Relaxed structures from a DFT study of these cases, among others:
- a parallel bilayer of HfSe2 in AbC AbC stacking; sites lettered from the bottom, anions in capitals
- a parallel bilayer of HfSe2 in AbC BcA stacking; sites lettered from the bottom, anions in capitals
- a parallel bilayer of HfSe2 midway between AbC AbC and AbC BcA stacking; sites lettered from the bottom, anions in capitals
- a parallel bilayer of HfSe2 in AbC CaB stacking; sites lettered from the bottom, anions in capitals
- a parallel bilayer of HfSe2 sliding from AbC AbC to AbC BcA stacking; sites lettered from the bottom, anions in capitals
- a parallel bilayer of HfSe2 with its upper layer shifted 1/6 of the cell's long diagonal from AbC CaB stacking; sites lettered from the bottom, anions in capitals
- a parallel bilayer of HfSe2 with its upper layer shifted 5/12 of the cell's long diagonal from AbC CaB stacking; sites lettered from the bottom, anions in capitals
- a parallel bilayer of HfSe2 with its upper layer shifted 7/12 of the cell's long diagonal from AbC CaB stacking; sites lettered from the bottom, anions in capitals

They can include metastable forms, forms that only their symmetry keeps from distorting, and reference structures, such as a clean host or a free molecule. Many lattices were held, and may come from another functional.

A free-standing sheet (2 Hf and 4 Se atoms), relaxed in r2SCAN+rVV10:
6
Lattice="3.2462 -1.8742 0 3.2462 1.8742 0 0 0 24" pbc="T T F"
Se 0 0 7.014
Hf 2.164 0 8.573
Se 4.328 0 10.131
Se 4.328 0 13.869
Hf 0 0 15.427
Se 2.164 0 16.986

A free-standing sheet (2 Hf and 4 Se atoms), relaxed in r2SCAN+rVV10 with the layers' lateral shift held:
6
Lattice="3.2462 -1.8742 0 3.2462 1.8742 0 0 0 24" pbc="T T F"
Se 0.001 0 7.141
Hf 2.167 0 8.7
Se 4.324 0 10.258
Se 5.414 0 13.742
Hf 1.079 0 15.3
Se 3.245 0 16.859

A free-standing sheet (2 Hf and 4 Se atoms), relaxed in r2SCAN+rVV10:
6
Lattice="3.2462 -1.8742 0 3.2462 1.8742 0 0 0 24" pbc="T T F"
Se 0 0 7.322
Hf 2.164 0 8.882
Se 4.328 0 10.44
Se 0 0 13.56
Hf 2.164 0 15.118
Se 4.328 0 16.678

A free-standing sheet (2 Hf and 4 Se atoms), relaxed in r2SCAN+rVV10 with the layers' lateral shift held:
6
Lattice="3.2462 -1.8742 0 3.2462 1.8742 0 0 0 24" pbc="T T F"
Se 6.491 0 7.284
Hf 2.163 0 8.844
Se 4.33 0 10.402
Se 0.539 0 13.598
Hf 2.706 0 15.156
Se 4.871 0 16.716

A free-standing sheet (2 Hf and 4 Se atoms), relaxed in r2SCAN+rVV10 with the layers' lateral shift held:
6
Lattice="3.2462 -1.8742 0 3.2462 1.8742 0 0 0 24" pbc="T T F"
Se 6.492 0 7.239
Hf 2.164 0 8.798
Se 4.329 0 10.357
Se 1.081 0 13.643
Hf 3.246 0 15.202
Se 5.411 0 16.761

A free-standing sheet (2 Hf and 4 Se atoms), relaxed in r2SCAN+rVV10 with the layers' lateral shift held:
6
Lattice="3.2462 -1.8742 0 3.2462 1.8742 0 0 0 24" pbc="T T F"
Se 0 0 7.234
Hf 2.165 0 8.793
Se 4.328 0 10.352
Se 1.624 0 13.648
Hf 3.787 0 15.207
Se 5.951 0 16.766

A free-standing sheet (2 Hf and 4 Se atoms), relaxed in r2SCAN+rVV10:
6
Lattice="3.2462 -1.8742 0 3.2462 1.8742 0 0 0 24" pbc="T T F"
Se 0 0 7.248
Hf 2.164 0 8.807
Se 4.328 0 10.366
Se 2.164 0 13.634
Hf 4.328 0 15.193
Se 0 0 16.752

A free-standing sheet (2 Hf and 4 Se atoms), relaxed in r2SCAN+rVV10 with the layers' lateral shift held:
6
Lattice="3.2462 -1.8742 0 3.2462 1.8742 0 0 0 24" pbc="T T F"
Se 6.492 0 7.125
Hf 2.162 0 8.684
Se 4.331 0 10.242
Se 3.243 0 13.758
Hf 5.413 0 15.316
Se 1.083 0 16.875

A free-standing sheet (2 Hf and 4 Se atoms), relaxed in rev-vdW-DF2:
6
Lattice="3.2338 -1.867 0 3.2338 1.867 0 0 0 24" pbc="T T F"
Se 0 0 7.022
Hf 2.156 0 8.605
Se 4.312 0 10.187
Se 4.312 0 13.813
Hf 0 0 15.395
Se 2.156 0 16.978

A free-standing sheet (2 Hf and 4 Se atoms), relaxed in rev-vdW-DF2 with the layers' lateral shift held:
6
Lattice="3.2338 -1.867 0 3.2338 1.867 0 0 0 24" pbc="T T F"
Se 0.001 0 7.144
Hf 2.159 0 8.727
Se 4.307 0 10.309
Se 5.394 0 13.691
Hf 1.074 0 15.273
Se 3.233 0 16.856

A free-standing sheet (2 Hf and 4 Se atoms), relaxed in rev-vdW-DF2:
6
Lattice="3.2338 -1.867 0 3.2338 1.867 0 0 0 24" pbc="T T F"
Se 0 0 7.323
Hf 2.156 0 8.906
Se 4.312 0 10.49
Se 0 0 13.51
Hf 2.156 0 15.094
Se 4.312 0 16.677

A free-standing sheet (2 Hf and 4 Se atoms), relaxed in rev-vdW-DF2 with the layers' lateral shift held:
6
Lattice="3.2338 -1.867 0 3.2338 1.867 0 0 0 24" pbc="T T F"
Se 6.466 0 7.286
Hf 2.155 0 8.869
Se 4.314 0 10.452
Se 0.537 0 13.548
Hf 2.695 0 15.131
Se 4.852 0 16.714

A free-standing sheet (2 Hf and 4 Se atoms), relaxed in rev-vdW-DF2 with the layers' lateral shift held:
6
Lattice="3.2338 -1.867 0 3.2338 1.867 0 0 0 24" pbc="T T F"
Se 6.466 0 7.234
Hf 2.156 0 8.816
Se 4.313 0 10.4
Se 1.077 0 13.6
Hf 3.234 0 15.184
Se 5.391 0 16.766

A free-standing sheet (2 Hf and 4 Se atoms), relaxed in rev-vdW-DF2 with the layers' lateral shift held:
6
Lattice="3.2338 -1.867 0 3.2338 1.867 0 0 0 24" pbc="T T F"
Se 0 0 7.225
Hf 2.156 0 8.808
Se 4.311 0 10.392
Se 1.617 0 13.608
Hf 3.772 0 15.192
Se 5.929 0 16.775

A free-standing sheet (2 Hf and 4 Se atoms), relaxed in rev-vdW-DF2:
6
Lattice="3.2338 -1.867 0 3.2338 1.867 0 0 0 24" pbc="T T F"
Se 0 0 7.235
Hf 2.156 0 8.817
Se 4.312 0 10.401
Se 2.156 0 13.599
Hf 4.312 0 15.183
Se 0 0 16.765

A free-standing sheet (2 Hf and 4 Se atoms), relaxed in rev-vdW-DF2 with the layers' lateral shift held:
6
Lattice="3.2338 -1.867 0 3.2338 1.867 0 0 0 24" pbc="T T F"
Se 0 0 7.126
Hf 2.153 0 8.709
Se 4.315 0 10.291
Se 3.23 0 13.709
Hf 5.393 0 15.291
Se 1.078 0 16.874

A free-standing sheet (2 Hf and 4 Se atoms), relaxed in optB86b-vdW:
6
Lattice="3.229 -1.8642 0 3.229 1.8642 0 0 0 24" pbc="T T F"
Se 0 0 7.018
Hf 2.153 0 8.603
Se 4.305 0 10.187
Se 4.305 0 13.813
Hf 0 0 15.397
Se 2.153 0 16.982

A free-standing sheet (2 Hf and 4 Se atoms), relaxed in optB86b-vdW with the layers' lateral shift held:
6
Lattice="3.229 -1.8642 0 3.229 1.8642 0 0 0 24" pbc="T T F"
Se 0.001 0 7.138
Hf 2.156 0 8.723
Se 4.301 0 10.307
Se 5.386 0 13.693
Hf 1.073 0 15.277
Se 3.228 0 16.862

A free-standing sheet (2 Hf and 4 Se atoms), relaxed in optB86b-vdW:
6
Lattice="3.229 -1.8642 0 3.229 1.8642 0 0 0 24" pbc="T T F"
Se 0 0 7.316
Hf 2.153 0 8.901
Se 4.305 0 10.487
Se 0 0 13.513
Hf 2.153 0 15.099
Se 4.305 0 16.684

A free-standing sheet (2 Hf and 4 Se atoms), relaxed in optB86b-vdW with the layers' lateral shift held:
6
Lattice="3.229 -1.8642 0 3.229 1.8642 0 0 0 24" pbc="T T F"
Se 6.456 0 7.279
Hf 2.152 0 8.864
Se 4.308 0 10.449
Se 0.536 0 13.551
Hf 2.691 0 15.136
Se 4.845 0 16.721

A free-standing sheet (2 Hf and 4 Se atoms), relaxed in optB86b-vdW with the layers' lateral shift held:
6
Lattice="3.229 -1.8642 0 3.229 1.8642 0 0 0 24" pbc="T T F"
Se 6.457 0 7.227
Hf 2.153 0 8.812
Se 4.306 0 10.398
Se 1.075 0 13.602
Hf 3.229 0 15.188
Se 5.383 0 16.773

A free-standing sheet (2 Hf and 4 Se atoms), relaxed in optB86b-vdW with the layers' lateral shift held:
6
Lattice="3.229 -1.8642 0 3.229 1.8642 0 0 0 24" pbc="T T F"
Se 0 0 7.219
Hf 2.153 0 8.804
Se 4.305 0 10.39
Se 1.615 0 13.61
Hf 3.767 0 15.196
Se 5.92 0 16.781

A free-standing sheet (2 Hf and 4 Se atoms), relaxed in optB86b-vdW:
6
Lattice="3.229 -1.8642 0 3.229 1.8642 0 0 0 24" pbc="T T F"
Se 0 0 7.231
Hf 2.153 0 8.815
Se 4.305 0 10.401
Se 2.153 0 13.599
Hf 4.305 0 15.185
Se 0 0 16.769

A free-standing sheet (2 Hf and 4 Se atoms), relaxed in optB86b-vdW with the layers' lateral shift held:
6
Lattice="3.229 -1.8642 0 3.229 1.8642 0 0 0 24" pbc="T T F"
Se -0.001 0 7.12
Hf 2.149 0 8.705
Se 4.309 0 10.289
Se 3.225 0 13.711
Hf 5.385 0 15.295
Se 1.077 0 16.88

A free-standing sheet (2 Hf and 4 Se atoms), relaxed in LDA:
6
Lattice="3.182 -1.8371 0 3.182 1.8371 0 0 0 24" pbc="T T F"
Se 0 0 7.113
Hf 2.121 0 8.68
Se 4.243 0 10.247
Se 4.243 0 13.753
Hf 0 0 15.32
Se 2.121 0 16.887

A free-standing sheet (2 Hf and 4 Se atoms), relaxed in LDA with the layers' lateral shift held:
6
Lattice="3.182 -1.8371 0 3.182 1.8371 0 0 0 24" pbc="T T F"
Se 0.001 0 7.238
Hf 2.124 0 8.805
Se 4.24 0 10.372
Se 5.306 0 13.628
Hf 1.058 0 15.195
Se 3.181 0 16.762

A free-standing sheet (2 Hf and 4 Se atoms), relaxed in LDA:
6
Lattice="3.182 -1.8371 0 3.182 1.8371 0 0 0 24" pbc="T T F"
Se 0 0 7.435
Hf 2.121 0 9.001
Se 4.243 0 10.572
Se 0 0 13.428
Hf 2.121 0 14.999
Se 4.243 0 16.565

A free-standing sheet (2 Hf and 4 Se atoms), relaxed in LDA with the layers' lateral shift held:
6
Lattice="3.182 -1.8371 0 3.182 1.8371 0 0 0 24" pbc="T T F"
Se 6.362 0 7.392
Hf 2.121 0 8.959
Se 4.245 0 10.529
Se 0.528 0 13.471
Hf 2.652 0 15.041
Se 4.775 0 16.608

A free-standing sheet (2 Hf and 4 Se atoms), relaxed in LDA with the layers' lateral shift held:
6
Lattice="3.182 -1.8371 0 3.182 1.8371 0 0 0 24" pbc="T T F"
Se 6.363 0 7.333
Hf 2.121 0 8.899
Se 4.244 0 10.469
Se 1.059 0 13.531
Hf 3.182 0 15.101
Se 5.305 0 16.667

A free-standing sheet (2 Hf and 4 Se atoms), relaxed in LDA with the layers' lateral shift held:
6
Lattice="3.182 -1.8371 0 3.182 1.8371 0 0 0 24" pbc="T T F"
Se 0 0 7.315
Hf 2.122 0 8.881
Se 4.243 0 10.451
Se 1.591 0 13.549
Hf 3.712 0 15.119
Se 5.834 0 16.685

A free-standing sheet (2 Hf and 4 Se atoms), relaxed in LDA:
6
Lattice="3.182 -1.8371 0 3.182 1.8371 0 0 0 24" pbc="T T F"
Se 0 0 7.323
Hf 2.121 0 8.889
Se 4.243 0 10.459
Se 2.121 0 13.541
Hf 4.243 0 15.111
Se 0 0 16.677

A free-standing sheet (2 Hf and 4 Se atoms), relaxed in LDA with the layers' lateral shift held:
6
Lattice="3.182 -1.8371 0 3.182 1.8371 0 0 0 24" pbc="T T F"
Se 0 0 7.214
Hf 2.12 0 8.78
Se 4.244 0 10.348
Se 3.18 0 13.652
Hf 5.305 0 15.22
Se 1.061 0 16.786

A free-standing sheet (2 Hf and 4 Se atoms), relaxed in r2SCAN+rVV10 with the layers' lateral shift held:
6
Lattice="3.2462 -1.8742 0 3.2462 1.8742 0 0 0 24" pbc="T T F"
Se 3.246 1.872 7.195
Hf 2.164 -0.002 8.754
Se 4.329 0.004 10.312
Se 1.081 0.465 13.688
Hf 3.246 0.471 15.246
Se 5.411 0.47 16.805
